Relaxed crystal structures

HfVCo (Cmcm), relaxed in r2SCAN:
{"group": "Cmcm", "cell": {"a": 5.105, "b": 8.495, "c": 8.087}, "sites": [["Hf", "8f", 0, 0.3339, 0.0652], ["V", "4a", 0, 0, 0], ["V", "4c", 0, 0.8131, 0.25], ["Co", "8g", 0.2519, 0.0786, 0.25]]}

HfMoCr (Imma), no spin, relaxed in r2SCAN:
{"group": "Imma", "cell": {"a": 5.246, "b": 5.128, "c": 7.27}, "sites": [["Hf", "4e", 0, 0.25, 0.3728], ["Cr", "4a", 0, 0, 0], ["Mo", "4d", 0.25, 0.25, 0.75]]}

HfCuAl (Imma), relaxed in r2SCAN:
{"group": "Imma", "cell": {"a": 5.197, "b": 5.101, "c": 7.147}, "sites": [["Hf", "4e", 0, 0.25, 0.3749], ["Cu", "4a", 0, 0, 0], ["Al", "4d", 0.25, 0.25, 0.75]]}

HfCuAl (Cmcm), relaxed in r2SCAN:
{"group": "Cmcm", "cell": {"a": 5.21, "b": 8.812, "c": 8.249}, "sites": [["Hf", "8f", 0, 0.3304, 0.0638], ["Cu", "4a", 0, 0, 0], ["Cu", "4c", 0, 0.8271, 0.25], ["Al", "8g", 0.2527, 0.0801, 0.25]]}
